Relaxed crystal structures

NaNb2O4 (Pnnm), relaxed in PBE:
{"group": "Pnnm", "cell": {"a": 5.121, "b": 11.974, "c": 2.979}, "sites": [["Na", "2a", 0, 0, 0], ["Nb", "4g", 0.3433, 0.2464, 0], ["O", "4g", 0.6827, 0.1504, 0], ["O", "4g", 0.6675, 0.3556, 0]]}

RbNb3O6 (P-62m), relaxed in PBE:
{"group": "P-62m", "cell": {"a": 5.156, "c": 7.225}, "sites": [["Rb", "1a", 0, 0, 0], ["Nb", "3g", 0.3494, 0, 0.5], ["O", "6i", 0.6772, 0, 0.3329]]}

ScNb3O6 (R-3), relaxed in PBE:
{"group": "R-3", "cell": {"a": 8.214, "c": 14.207}, "sites": [["Sc", "6c", 0, 0, 0.2802], ["Nb", "18f", 0.2198, 0.1951, 0.0798], ["O", "18f", 0.4105, 0.1661, -0.0039], ["O", "18f", 0.0273, 0.2078, 0.1731]]}

Nb3VO6 (R-3), relaxed in PBE:
{"group": "R-3", "cell": {"a": 7.881, "c": 14.492}, "sites": [["V", "6c", 0, 0, 0.2705], ["Nb", "18f", 0.2234, 0.2019, 0.0773], ["O", "18f", 0.4321, 0.1675, -0.0005], ["O", "18f", 0.0309, 0.2089, 0.1725]]}

Al2Nb6O11 (P-3m1), relaxed in PBE:
{"group": "P-3m1", "cell": {"a": 6.043, "c": 7.17}, "sites": [["Al", "2d", "2/3", "1/3", 0.9108], ["Nb", "6i", 0.1536, 0.8464, 0.6629], ["O", "3f", 0.5, 0, 0.5], ["O", "6i", 0.8265, 0.1735, 0.8222], ["O", "2d", "1/3", "2/3", 0.8403]]}

Mg2Nb4O7 (P4/mmm), relaxed in PBE:
{"group": "P4/mmm", "cell": {"a": 4.178, "c": 8.71}, "sites": [["Mg", "2f", 0, 0.5, 0], ["Nb", "2e", 0, 0.5, 0.5], ["Nb", "2h", 0.5, 0.5, 0.2701], ["O", "1a", 0, 0, 0], ["O", "1b", 0, 0, 0.5], ["O", "1c", 0.5, 0.5, 0], ["O", "4i", 0, 0.5, 0.259]]}
